Relaxed point defects in Tm2TiO5 (Pnma)

Each is one defect in a periodic cell, named by the atoms that it adds and removes. Nearby atoms may have rearranged, and its site needn't be the most stable one. Unless it was free, the lattice is the bulk crystal's, which may come from another functional.

One interstitial Cl atom (ClO60Ti12Tm24, charge +3), loosely relaxed in r2SCAN:
97
Lattice="10.1788 0 0 0 10.8595 0 0 0 11.119" pbc="T T T"
Cl 0.868 9.809 0.36
O 2.374 0.974 0.489
O 2.337 4.516 0.52
O 1.045 8.194 0.454
Tm 3.759 2.755 0.628
Tm 3.864 6.2 0.708
Tm 3.909 10.105 0.74
O 4.89 8.152 1.124
O 5.085 0.953 1.185
O 5.097 4.511 1.179
O 7.75 0.9 1.257
Ti 8.487 2.713 1.302
O 7.811 4.521 1.263
Ti 8.441 6.32 1.319
O 7.641 8.142 1.261
Ti 8.264 9.943 1.295
O 0.046 2.689 1.719
O 10.138 6.281 1.881
O 10.059 9.912 1.873
Tm 1.238 4.514 2.517
O 2.556 6.372 2.525
O 2.46 9.878 2.523
Tm 1.296 0.992 2.585
O 2.597 2.733 2.572
Tm 1.16 8.02 2.756
O 7.662 2.709 2.999
O 7.592 6.342 2.999
O 7.565 9.954 3.012
Tm 6.322 0.947 3.105
Tm 6.351 4.509 3.086
Tm 6.269 8.122 3.091
O 5.095 6.32 3.849
O 5.048 9.957 3.761
O 5.137 2.732 3.903
Ti 3.336 9.937 4.245
O 2.73 0.906 4.281
Ti 3.405 2.734 4.299
O 2.703 4.536 4.303
Ti 3.374 6.324 4.297
O 0.004 0.901 4.381
O 10.169 4.506 4.396
O 2.664 8.124 4.359
O 10.11 8.147 4.479
Tm 8.867 2.723 4.917
Tm 8.815 6.299 4.91
Tm 8.804 9.973 4.944
O 7.432 0.914 5.034
O 7.423 4.512 5.03
O 7.398 8.15 5.018
O 2.829 2.705 6.111
O 2.829 6.34 6.109
O 2.826 9.965 6.068
Tm 1.406 0.901 6.204
Tm 1.398 4.53 6.212
Tm 1.354 8.147 6.258
O 0.109 2.705 6.743
O 0.065 6.288 6.69
O 0.053 10.01 6.706
Ti 6.872 0.949 6.835
O 7.571 2.725 6.807
Ti 6.846 4.506 6.833
O 7.509 6.319 6.801
Ti 6.863 8.13 6.82
O 7.487 9.967 6.82
O 5.129 0.967 7.213
O 5.106 4.514 7.238
O 5.127 8.123 7.191
Tm 4.082 9.978 7.914
Tm 3.922 2.75 8.049
Tm 3.99 6.323 8.032
O 2.706 8.211 8.097
O 2.665 0.784 8.193
O 2.606 4.619 8.167
O 7.662 4.504 8.548
O 7.687 0.929 8.553
Tm 9.014 2.73 8.602
Tm 8.935 6.31 8.555
O 7.642 8.148 8.554
Tm 8.942 9.972 8.551
O 0.066 8.11 8.916
O 0.061 0.927 9.399
O 0.028 4.569 9.413
Ti 1.688 8.029 9.572
Ti 1.791 1.029 9.788
O 2.424 2.771 9.798
Ti 1.75 4.574 9.836
O 5.171 2.732 9.944
O 5.08 10.007 9.945
O 5.187 6.293 9.953
O 2.455 6.428 10.014
O 2.23 9.802 10.137
Tm 6.505 0.964 10.436
Tm 6.454 8.112 10.437
Tm 6.549 4.512 10.464
O 7.941 2.71 10.601
O 7.941 6.362 10.597
O 7.852 9.943 10.586

One interstitial Cl atom (ClO60Ti12Tm24, atomic moments summing to 0.9 μB), loosely relaxed in r2SCAN:
97
Lattice="10.1788 0 0 0 10.8595 0 0 0 11.119" pbc="T T T"
O 2.283 0.894 0.519
O 2.282 4.54 0.52
O 2.427 8.148 0.509
Tm 3.701 2.716 0.64
Tm 3.727 6.334 0.648
Tm 3.728 9.96 0.649
O 5.034 0.925 1.184
O 5.033 4.508 1.183
O 5.043 8.147 1.195
O 7.765 0.91 1.288
Ti 8.45 2.716 1.316
O 7.765 4.521 1.291
Ti 8.419 6.333 1.329
O 7.695 8.146 1.307
Ti 8.423 9.958 1.327
O 0.008 2.716 1.715
O 10.119 6.274 1.921
O 10.126 10.013 1.897
Tm 1.219 0.915 2.529
Tm 1.219 4.517 2.531
Tm 1.229 8.146 2.519
O 2.548 2.716 2.562
O 2.528 6.337 2.562
O 2.528 9.956 2.563
O 7.612 2.715 3.019
O 7.564 6.332 3.01
O 7.569 9.96 3.011
Tm 6.294 0.916 3.071
Tm 6.293 4.516 3.071
Tm 6.272 8.147 3.085
O 5.097 2.716 3.891
O 5.08 6.329 3.888
O 5.08 9.963 3.888
O 2.676 0.908 4.307
Ti 3.361 2.716 4.278
O 2.677 4.525 4.307
Ti 3.345 6.338 4.28
O 2.669 8.146 4.304
Ti 3.345 9.954 4.28
O 10.13 0.941 4.403
O 10.13 4.489 4.405
O 10.142 8.148 4.419
Tm 8.81 2.716 4.932
Tm 8.817 6.326 4.897
Tm 8.814 9.967 4.898
O 7.385 0.905 5.042
O 7.387 4.53 5.042
O 7.405 8.147 5.047
O 2.797 2.716 6.088
O 2.777 6.339 6.093
O 2.778 9.952 6.094
Tm 1.374 0.917 6.201
Tm 1.374 4.516 6.202
Tm 1.358 8.146 6.239
O 0.032 6.276 6.694
O 0.032 10.018 6.692
Ti 6.82 0.917 6.846
O 0.056 2.716 6.761
O 7.509 2.718 6.821
Ti 6.822 4.519 6.847
O 7.504 6.332 6.828
O 7.502 9.963 6.829
Ti 6.849 8.146 6.857
O 5.084 0.923 7.242
O 5.086 4.511 7.245
O 5.12 8.146 7.249
O 2.569 0.907 8.128
Tm 3.868 2.717 8.068
O 2.569 4.527 8.128
Tm 3.91 6.313 8.052
O 2.693 8.147 8.113
Tm 3.911 9.98 8.053
O 7.635 0.925 8.563
Tm 8.954 2.718 8.625
O 7.638 4.513 8.563
Tm 8.934 6.307 8.584
O 7.68 8.146 8.589
Tm 8.931 9.991 8.582
O 0.238 8.166 8.655
O 10.168 0.892 9.425
O 10.168 4.544 9.425
Ti 1.726 0.91 9.828
Ti 1.726 4.526 9.828
O 2.418 6.34 9.845
Ti 1.836 8.148 9.795
O 2.42 9.955 9.847
O 2.389 2.717 9.861
O 5.123 2.713 9.95
O 5.128 6.327 9.951
O 5.133 9.966 9.952
Tm 6.464 0.915 10.502
Tm 6.462 4.516 10.502
Tm 6.448 8.145 10.503
O 7.884 2.717 10.618
O 7.809 6.299 10.622
O 7.827 9.987 10.618
Cl 9.941 8.1 10.89

One interstitial Cl atom (ClO60Ti12Tm24, charge +2, atomic moments summing to 0.9 μB), loosely relaxed in r2SCAN:
97
Lattice="10.1788 0 0 0 10.8595 0 0 0 11.119" pbc="T T T"
O 2.298 0.914 0.51
O 2.271 4.551 0.512
O 2.52 8.166 0.529
Tm 3.702 2.716 0.633
Tm 3.745 6.272 0.682
Tm 3.756 10.049 0.65
O 5.062 0.94 1.175
O 5.035 4.495 1.172
O 5.035 8.156 1.174
O 7.797 0.886 1.268
Ti 8.457 2.694 1.302
O 7.734 4.513 1.263
Ti 8.262 6.319 1.315
O 7.637 8.135 1.275
Ti 8.445 9.943 1.314
O 0.009 2.715 1.71
O 10.104 6.348 1.714
O 0.003 9.936 1.726
Tm 1.212 0.908 2.509
Tm 1.244 4.478 2.523
O 2.54 2.709 2.555
O 2.476 6.34 2.555
Tm 1.278 8.207 2.562
O 2.549 9.982 2.557
O 7.626 2.71 2.998
O 7.579 6.325 3.023
O 7.626 9.941 3.014
Tm 6.324 0.905 3.069
Tm 6.279 4.482 3.088
Tm 6.278 8.167 3.124
O 5.072 6.323 3.824
O 5.106 2.698 3.882
O 5.109 9.975 3.869
O 2.676 0.914 4.3
Ti 3.368 2.706 4.276
O 2.691 4.518 4.289
Ti 3.344 6.329 4.252
O 2.714 8.162 4.288
Ti 3.374 9.984 4.276
O 10.133 0.902 4.39
O 10.131 4.543 4.37
O 10.156 8.135 4.376
Tm 8.815 2.712 4.918
Tm 8.81 6.324 4.943
Tm 8.817 9.961 4.924
O 7.404 0.902 5.036
O 7.39 4.522 5.035
O 7.408 8.138 5.048
O 2.789 2.719 6.078
O 2.786 6.343 6.066
O 2.803 9.959 6.078
Tm 1.379 0.909 6.194
Tm 1.376 4.519 6.189
Tm 1.385 8.157 6.172
O 0.059 2.719 6.722
O 0.039 6.345 6.739
O 0.062 9.939 6.742
Ti 6.824 0.916 6.837
O 7.518 2.708 6.812
Ti 6.819 4.496 6.837
O 7.48 6.318 6.826
O 7.501 9.963 6.825
Ti 6.85 8.152 6.861
O 5.086 0.924 7.23
O 5.084 4.505 7.242
O 5.122 8.156 7.286
Tm 3.868 2.716 8.044
Tm 3.915 6.313 7.987
Tm 3.915 9.997 8.026
O 2.568 0.909 8.116
O 2.567 4.54 8.101
O 2.617 8.155 8.094
Tm 8.914 6.271 8.549
O 7.652 0.914 8.558
Tm 8.982 2.713 8.604
O 7.644 4.498 8.556
O 7.717 8.14 8.559
Tm 8.948 10.005 8.587
O 0.007 0.905 9.402
O 0.013 4.546 9.388
O 0.09 8.148 9.38
Ti 1.737 0.926 9.812
O 2.396 2.734 9.846
Ti 1.75 4.538 9.802
O 2.562 6.345 9.841
Ti 1.936 8.161 9.804
O 5.132 2.68 9.938
O 5.162 6.323 9.94
O 2.464 9.966 9.852
O 5.161 9.985 9.941
Tm 6.45 8.21 10.437
Tm 6.493 0.906 10.481
Tm 6.44 4.427 10.466
O 7.897 2.707 10.604
O 7.672 6.314 10.587
O 7.925 9.93 10.601
Cl 0.001 7.258 11.096

One interstitial Cl atom (ClO120Ti24Tm48, charge +1), relaxed in r2SCAN:
193
Lattice="-10.1788 -10.8595 0 10.1788 -10.8595 0 -10.1788 0 11.119" pbc="T T T"
O 2.275 -17.201 0.514
O 2.267 -13.571 0.515
O -7.66 -13.538 0.517
O -7.876 -9.963 0.515
O 2.29 -9.945 0.515
O 2.292 -6.305 0.514
Tm -6.384 -15.39 0.648
Tm 3.67 -15.385 0.626
Tm 3.689 -11.761 0.634
Tm -6.387 -11.728 0.646
Tm -6.484 -8.145 0.634
Tm 3.719 -8.146 0.624
O -5.127 -17.211 1.176
O -5.056 -13.568 1.189
O 4.985 -13.575 1.175
O 5.032 -9.95 1.176
O -5.116 -9.925 1.184
O -5.172 -6.342 1.179
Ti -1.723 -19.01 1.298
O -2.397 -17.201 1.27
Ti -1.709 -15.39 1.302
O -2.353 -13.575 1.276
Ti -1.707 -11.764 1.3
O -2.394 -9.954 1.272
O 7.771 -9.969 1.267
Ti -1.735 -8.154 1.3
O -2.464 -6.349 1.275
Ti -1.902 -4.54 1.288
O -2.522 -2.725 1.276
Ti -1.748 -0.915 1.307
O 0.012 -19.009 1.702
O 0.022 -15.393 1.711
O -10.184 -11.772 1.719
O 0.025 -11.757 1.703
O 0.003 -8.138 1.702
O -0.058 -4.521 1.717
Tm 1.218 -17.198 2.509
O -7.682 -15.373 2.548
Tm 1.216 -13.576 2.506
Tm -8.893 -13.516 2.54
Tm 1.218 -9.958 2.503
Tm -8.959 -9.948 2.503
Tm 1.255 -6.373 2.51
O 2.525 -15.387 2.563
O 2.53 -11.763 2.559
O -7.624 -11.74 2.561
O 2.542 -8.152 2.551
O -7.645 -8.146 2.561
O -2.557 -19.014 3.002
O -2.551 -15.389 3.009
O -2.542 -11.762 3.011
O -2.561 -8.143 3.01
O -2.607 -4.536 3.009
O -2.573 -0.916 3.007
Tm -3.859 -17.2 3.057
Tm -3.841 -13.573 3.063
Tm -3.856 -9.955 3.066
Tm 6.306 -9.955 3.061
Tm -3.911 -6.362 3.082
Tm -3.921 -2.703 3.078
O -5.089 -15.388 3.83
O -5.073 -19.011 3.874
O -5.064 -11.754 3.87
O 5.092 -11.758 3.877
O -5.082 -8.155 3.888
O -5.091 -4.533 3.886
Ti -6.82 -15.386 4.249
O -7.486 -17.201 4.282
O -7.473 -13.559 4.29
O 2.678 -13.574 4.296
Ti 3.354 -11.764 4.268
Ti -6.796 -11.745 4.279
O 2.675 -9.955 4.294
O -7.502 -9.95 4.304
Ti 3.37 -8.156 4.268
Ti -6.822 -8.146 4.275
O -7.503 -6.337 4.301
Ti -6.829 -4.529 4.272
O -0.054 -17.191 4.397
O -10.207 -13.578 4.362
O -0.05 -13.578 4.401
O -10.228 -9.953 4.385
O -0.052 -9.96 4.393
O -0.048 -6.322 4.362
Tm -1.38 -15.389 4.931
Tm -11.55 -11.763 4.919
Tm -1.376 -11.766 4.937
Tm -11.551 -8.147 4.924
Tm -1.374 -8.145 4.926
Tm -1.375 -4.524 4.935
O -2.8 -17.199 5.038
O -12.964 -9.959 5.035
O -2.788 -9.953 5.048
O -2.784 -6.334 5.04
O -2.778 -2.719 5.034
O -2.789 -13.576 5.062
O -7.391 -19.005 6.072
O -7.39 -15.383 6.058
O -7.379 -11.761 6.081
O 2.784 -11.765 6.08
O -7.394 -8.141 6.085
O -7.401 -4.521 6.087
Tm -8.803 -17.192 6.182
Tm -8.798 -13.57 6.188
Tm 1.375 -13.575 6.187
Tm -8.806 -9.952 6.196
Tm 1.374 -9.953 6.194
Tm -8.807 -6.337 6.201
O -10.128 -15.381 6.72
O -10.124 -11.768 6.723
O -10.129 -8.146 6.736
O 0.052 -8.138 6.726
Ti -3.384 -17.215 6.84
O -2.708 -15.4 6.829
Ti -13.528 -13.571 6.848
O -12.854 -11.762 6.819
O -2.696 -11.757 6.838
O 0.047 -11.774 6.756
Ti -13.535 -9.954 6.845
O -12.855 -8.15 6.815
O -2.675 -8.143 6.825
O -10.151 -4.524 6.758
O -2.678 -4.525 6.825
Ti -3.359 -13.573 6.871
Ti -3.373 -9.941 6.851
Ti -3.354 -6.335 6.852
O -5.116 -17.205 7.249
O -15.276 -9.944 7.233
O -5.108 -9.947 7.245
O -5.093 -6.342 7.244
O -5.087 -2.708 7.234
O -5.09 -13.572 7.287
Tm -16.445 -11.737 8.039
Tm -6.256 -4.537 8.042
O -7.618 -20.817 8.111
Tm -6.323 -19.004 8.054
O -7.637 -17.197 8.109
Tm -6.337 -15.386 8.057
O -7.628 -13.57 8.111
Tm -6.32 -11.759 8.063
O -7.622 -9.946 8.119
Tm -6.307 -8.144 8.06
O -7.606 -6.323 8.113
O -7.568 -2.704 8.114
Tm -11.395 -15.383 8.615
O -12.703 -13.572 8.557
O -2.498 -13.587 8.573
Tm -11.396 -11.762 8.611
Tm -1.261 -11.72 8.604
O -12.712 -9.953 8.559
O -2.546 -9.943 8.569
Tm -11.398 -8.152 8.617
Tm -1.218 -8.14 8.617
O -12.734 -6.36 8.559
O -2.529 -6.336 8.561
Tm -11.468 -4.587 8.577
O -10.204 -17.202 9.418
O -10.199 -13.566 9.411
O -0.003 -9.961 9.415
O -10.191 -9.949 9.418
O -10.173 -6.326 9.402
O -10.115 -2.694 9.365
Ti -8.444 -20.805 9.82
O -7.785 -19.006 9.848
Ti -8.471 -17.195 9.82
O -7.824 -15.384 9.845
Ti -8.469 -13.569 9.819
O -17.89 -11.752 9.849
Ti -8.456 -9.949 9.822
Ti -8.431 -6.325 9.813
O -7.654 -4.515 9.845
Ti -8.269 -2.701 9.837
O -5.12 -15.391 9.932
O -15.184 -11.758 9.941
O -7.781 -11.758 9.85
O -5.051 -11.749 9.945
O -15.242 -8.174 9.937
O -7.772 -8.13 9.853
O -5.033 -8.149 9.945
O -4.984 -4.524 9.946
Tm -13.848 -13.574 10.495
Tm -3.793 -13.571 10.474
Tm -13.873 -9.954 10.486
Tm -3.72 -9.953 10.497
Tm -13.969 -6.371 10.477
Tm -3.688 -6.339 10.487
O -12.445 -15.388 10.606
O -12.452 -11.758 10.606
O -2.29 -11.794 10.605
O -2.289 -8.154 10.605
O -12.482 -8.136 10.605
O -12.695 -4.565 10.608
Cl -10.187 -3.591 11.086

One interstitial Cl atom (ClO60Ti12Tm24, charge +3), loosely relaxed in HSE06:
97
Lattice="10.1788 0 0 0 10.8595 0 0 0 11.119" pbc="T T T"
Cl 0.846 9.797 0.353
O 2.397 0.981 0.473
O 2.341 4.518 0.51
O 1.077 8.24 0.459
Tm 3.76 2.756 0.622
Tm 3.866 6.203 0.701
Tm 3.905 10.107 0.726
O 4.88 8.154 1.121
O 5.093 0.946 1.183
O 5.102 4.519 1.178
O 7.76 0.895 1.265
Ti 8.48 2.712 1.309
O 7.817 4.521 1.275
Ti 8.432 6.319 1.33
O 7.627 8.141 1.269
Ti 8.247 9.937 1.298
O 0.027 2.689 1.712
O 10.055 9.872 1.814
O 10.117 6.285 1.887
Tm 1.237 4.516 2.515
O 2.55 6.365 2.529
O 2.45 9.878 2.519
Tm 1.297 0.988 2.57
O 2.583 2.732 2.572
Tm 1.161 8.016 2.755
O 7.652 2.708 2.999
O 7.584 6.34 3.002
O 7.559 9.952 3.01
Tm 6.321 0.945 3.108
Tm 6.35 4.508 3.09
Tm 6.265 8.121 3.099
O 5.03 9.956 3.772
O 5.115 2.727 3.897
O 5.08 6.32 3.859
Ti 3.327 9.938 4.234
O 2.729 0.904 4.266
Ti 3.396 2.731 4.291
O 2.708 4.533 4.296
Ti 3.37 6.319 4.292
O 0.004 0.895 4.376
O 10.17 4.503 4.4
O 2.664 8.123 4.352
O 10.111 8.149 4.481
Tm 8.867 2.721 4.923
Tm 8.817 6.296 4.919
O 7.429 0.911 5.043
O 7.421 4.512 5.042
O 7.397 8.15 5.029
Tm 8.804 9.974 4.956
O 2.83 2.703 6.1
O 2.834 6.337 6.098
O 2.829 9.969 6.055
Tm 1.402 0.898 6.19
Tm 1.397 4.531 6.204
Tm 1.355 8.145 6.245
O 0.109 2.702 6.74
O 0.067 6.288 6.69
O 0.051 10.009 6.708
Ti 6.88 0.949 6.841
O 7.572 2.724 6.814
Ti 6.856 4.506 6.841
O 7.511 6.319 6.811
Ti 6.873 8.131 6.829
O 7.491 9.968 6.831
O 5.148 0.968 7.215
O 5.126 4.515 7.237
O 5.149 8.129 7.201
Tm 4.087 9.985 7.901
Tm 3.921 2.75 8.048
Tm 3.998 6.322 8.022
O 2.712 8.21 8.088
O 2.671 0.786 8.199
O 2.616 4.625 8.17
O 7.671 4.504 8.55
O 7.693 0.927 8.554
Tm 9.017 2.728 8.607
Tm 8.941 6.311 8.563
O 7.651 8.148 8.556
Tm 8.947 9.971 8.558
O 0.083 8.107 8.927
O 0.077 0.933 9.414
O 0.049 4.57 9.419
Ti 1.705 8.038 9.556
Ti 1.798 1.032 9.787
O 2.418 2.776 9.787
Ti 1.758 4.58 9.831
O 5.169 2.733 9.948
O 5.073 10.008 9.941
O 5.185 6.291 9.952
O 2.451 6.442 10.015
O 2.184 9.805 10.139
Tm 6.504 0.966 10.441
Tm 6.448 8.108 10.442
Tm 6.551 4.515 10.473
O 7.936 2.711 10.613
O 7.941 6.361 10.611
O 7.842 9.94 10.599

One interstitial Cl atom (ClO60Ti12Tm24, charge +2, atomic moments summing to 0.9 μB), loosely relaxed in HSE06:
97
Lattice="10.1788 0 0 0 10.8595 0 0 0 11.119" pbc="T T T"
O 2.302 0.906 0.494
O 2.274 4.571 0.507
O 2.482 8.174 0.513
Tm 3.698 2.711 0.631
Tm 3.754 10 0.651
Tm 3.765 6.333 0.764
O 5.061 0.934 1.179
O 5.038 4.495 1.17
O 5.088 8.166 1.179
O 7.79 0.895 1.291
Ti 8.456 2.684 1.325
O 7.746 4.496 1.264
Ti 8.234 6.312 1.302
O 7.739 8.155 1.288
Ti 8.459 9.965 1.337
O 10.174 2.704 1.715
O 10.071 6.307 1.658
O 0.003 9.961 1.723
Tm 1.224 0.911 2.507
Tm 1.219 4.481 2.505
O 2.445 6.348 2.546
Tm 1.25 8.214 2.537
O 2.528 2.717 2.551
O 2.536 9.977 2.561
O 7.615 2.712 3.008
O 7.562 6.319 2.996
O 7.621 9.956 3.019
Tm 6.31 0.908 3.078
Tm 6.273 4.479 3.09
Tm 6.289 8.178 3.09
O 5.033 6.328 3.791
O 5.083 2.708 3.884
O 5.088 9.969 3.869
Ti 3.323 6.334 4.226
O 2.686 0.914 4.289
Ti 3.356 2.714 4.264
O 2.676 4.526 4.268
O 2.694 8.16 4.271
Ti 3.367 9.977 4.268
O 10.139 0.901 4.395
O 10.121 4.539 4.372
O 10.145 8.142 4.373
Tm 8.81 2.707 4.925
Tm 8.799 6.33 4.943
Tm 8.807 9.965 4.933
O 7.382 4.529 5.049
O 7.396 0.903 5.053
O 7.4 8.134 5.066
O 2.769 6.343 6.035
O 2.784 2.724 6.061
O 2.795 9.957 6.065
Tm 1.38 0.91 6.186
Tm 1.356 4.515 6.178
Tm 1.364 8.162 6.166
O 0.057 2.718 6.722
O 0.014 6.339 6.732
O 0.056 9.943 6.739
O 7.525 2.709 6.825
Ti 6.83 4.494 6.85
O 7.472 6.317 6.849
O 7.508 9.964 6.84
Ti 6.833 0.915 6.853
Ti 6.856 8.156 6.874
O 5.107 0.92 7.241
O 5.104 4.506 7.232
O 5.131 8.158 7.256
Tm 3.894 6.324 7.881
Tm 3.865 2.719 8.035
Tm 3.909 9.987 8.021
O 2.579 0.909 8.115
O 2.569 4.555 8.086
O 2.605 8.142 8.087
O 7.67 0.912 8.564
Tm 9 2.708 8.614
O 7.66 4.487 8.571
Tm 8.903 6.277 8.562
O 7.722 8.149 8.576
Tm 8.96 10 8.598
O 0.033 0.898 9.413
O 0.063 4.563 9.394
O 0.119 8.103 9.405
Ti 1.752 0.916 9.808
O 2.395 2.741 9.836
Ti 1.792 4.549 9.802
O 2.749 6.348 9.849
Ti 1.96 8.143 9.819
O 2.464 9.949 9.83
O 5.123 2.672 9.94
O 5.183 6.331 9.923
O 5.159 9.995 9.949
Tm 6.48 0.908 10.494
Tm 6.462 4.364 10.505
Tm 6.482 8.284 10.514
O 7.908 2.692 10.622
O 7.501 6.313 10.608
O 7.928 9.961 10.625
Cl 10.171 7.188 11.062

One interstitial Cl atom (ClO60Ti12Tm24, charge +1), relaxed in HSE06:
97
Lattice="10.1788 0 0 0 10.8595 0 0 0 11.119" pbc="T T T"
O 2.303 0.906 0.498
O 2.282 4.549 0.495
O 2.508 8.187 0.493
Tm 3.706 2.712 0.62
Tm 3.76 6.328 0.634
Tm 3.774 9.995 0.64
O 5.067 0.935 1.176
O 5.03 4.506 1.172
O 5.082 8.149 1.186
O 7.795 0.892 1.278
Ti 8.446 2.703 1.306
O 7.733 4.507 1.286
Ti 8.288 6.315 1.3
O 7.718 8.133 1.293
Ti 8.448 9.947 1.315
O 10.169 2.722 1.704
O 10.125 6.35 1.669
O 10.175 9.954 1.717
Tm 1.219 0.911 2.494
Tm 1.251 4.493 2.503
Tm 1.285 8.203 2.533
O 2.534 2.713 2.552
O 2.49 6.346 2.552
O 2.546 9.981 2.56
O 7.616 2.707 3.005
O 7.579 6.319 3.009
O 7.619 9.948 3.01
Tm 6.324 0.904 3.069
Tm 6.283 4.492 3.082
Tm 6.29 8.158 3.083
O 5.086 2.703 3.884
O 5.066 6.324 3.853
O 5.093 9.972 3.874
Ti 3.346 6.333 4.247
O 2.68 0.914 4.29
Ti 3.361 2.71 4.265
O 2.692 4.522 4.275
O 2.712 8.163 4.278
Ti 3.372 9.979 4.269
O 10.139 0.9 4.392
O 10.138 4.543 4.371
O 10.166 8.139 4.377
Tm 8.814 2.711 4.923
Tm 8.805 6.33 4.939
Tm 8.812 9.954 4.929
O 7.392 4.521 5.046
O 7.403 0.899 5.051
O 7.41 8.138 5.062
O 2.79 2.721 6.063
O 2.784 6.342 6.053
O 2.8 9.96 6.068
Tm 1.379 0.909 6.19
Tm 1.381 4.527 6.184
Tm 1.39 8.15 6.176
O 0.054 2.72 6.721
O 0.028 6.339 6.739
O 0.054 9.941 6.739
Ti 6.83 0.912 6.848
O 7.514 2.708 6.822
Ti 6.82 4.5 6.844
O 7.482 6.315 6.836
O 7.499 9.96 6.839
Ti 6.848 8.146 6.867
O 5.105 0.919 7.229
O 5.099 4.508 7.239
O 5.129 8.153 7.26
Tm 3.867 2.716 8.045
Tm 3.906 6.32 8.031
Tm 3.913 9.987 8.032
O 2.576 0.91 8.111
O 2.573 4.534 8.104
O 2.62 8.16 8.109
O 7.655 0.911 8.561
Tm 8.974 2.71 8.62
O 7.646 4.498 8.554
Tm 8.906 6.273 8.579
O 7.703 8.132 8.563
Tm 8.937 9.993 8.605
O 0.024 0.898 9.41
O 0.019 4.532 9.398
O 0.074 8.158 9.406
Ti 1.747 0.917 9.809
O 2.395 2.727 9.836
Ti 1.745 4.534 9.8
O 2.481 6.346 9.823
Ti 1.916 8.164 9.821
O 2.467 9.971 9.834
O 5.125 2.687 9.938
O 5.115 6.327 9.93
O 5.166 9.974 9.943
Tm 6.486 0.908 10.495
Tm 6.423 4.484 10.478
Tm 6.437 8.15 10.483
O 7.89 2.713 10.617
O 7.691 6.288 10.628
O 7.915 9.932 10.618
Cl 0 7.271 11.079

One interstitial Cl atom (ClO60Ti12Tm24, atomic moments summing to 0.8 μB), loosely relaxed in HSE06:
97
Lattice="10.1788 0 0 0 10.8595 0 0 0 11.119" pbc="T T T"
O 2.283 0.894 0.503
O 2.282 4.538 0.503
O 2.445 8.146 0.49
Tm 3.697 2.716 0.629
Tm 3.731 6.33 0.64
Tm 3.732 9.962 0.64
O 5.035 0.925 1.18
O 5.035 4.508 1.18
O 5.055 8.146 1.188
O 7.759 0.913 1.3
Ti 8.439 2.716 1.324
O 7.759 4.519 1.301
Ti 8.412 6.329 1.343
O 7.712 8.146 1.319
Ti 8.413 9.963 1.342
O 10.164 2.716 1.71
O 10.103 6.275 1.906
O 10.104 10.015 1.901
Tm 1.214 0.913 2.518
Tm 1.214 4.519 2.519
Tm 1.224 8.146 2.511
O 2.534 2.716 2.557
O 2.517 6.337 2.556
O 2.517 9.955 2.556
O 7.603 2.716 3.022
O 7.556 6.329 3.015
O 7.557 9.963 3.015
Tm 6.29 0.917 3.077
Tm 6.289 4.514 3.077
Tm 6.275 8.146 3.085
O 5.074 2.716 3.888
O 5.057 6.328 3.881
O 5.057 9.963 3.881
O 2.673 0.906 4.293
Ti 3.349 2.716 4.266
O 2.673 4.526 4.293
Ti 3.335 6.336 4.266
O 2.664 8.146 4.292
Ti 3.335 9.955 4.266
O 10.131 0.942 4.404
O 10.131 4.49 4.404
O 10.148 8.146 4.417
Tm 8.809 2.716 4.937
Tm 8.816 6.326 4.909
Tm 8.815 9.966 4.909
O 7.384 0.903 5.054
O 7.384 4.53 5.054
O 7.406 8.146 5.059
O 2.796 2.716 6.072
O 2.779 6.34 6.077
O 2.779 9.951 6.078
Tm 1.372 0.914 6.194
Tm 1.372 4.518 6.194
Tm 1.363 8.146 6.224
O 0.028 6.275 6.692
O 0.028 10.017 6.692
O 0.052 2.716 6.757
O 7.509 2.716 6.831
O 7.499 6.327 6.842
O 7.499 9.965 6.842
Ti 6.826 0.917 6.853
Ti 6.827 4.516 6.853
Ti 6.856 8.146 6.865
O 5.102 0.92 7.24
O 5.102 4.512 7.24
O 5.139 8.146 7.24
Tm 3.912 6.314 8.045
Tm 3.912 9.978 8.045
O 2.579 0.905 8.123
Tm 3.866 2.716 8.059
O 2.578 4.528 8.123
O 2.701 8.146 8.119
O 7.647 0.921 8.564
Tm 8.96 2.717 8.631
O 7.647 4.512 8.564
Tm 8.933 6.303 8.59
O 7.687 8.146 8.587
Tm 8.932 9.99 8.59
O 0.244 8.15 8.678
O 0.009 0.889 9.422
O 0.009 4.544 9.422
Ti 1.734 0.906 9.816
O 2.384 2.716 9.847
Ti 1.734 4.527 9.816
O 2.424 6.34 9.835
Ti 1.854 8.146 9.793
O 2.425 9.952 9.836
O 5.119 2.716 9.948
O 5.132 6.326 9.951
O 5.133 9.967 9.951
Tm 6.464 0.915 10.509
Tm 6.463 4.517 10.509
Tm 6.459 8.146 10.512
O 7.886 2.716 10.628
O 7.818 6.299 10.637
O 7.823 9.991 10.636
Cl 9.955 8.136 10.846
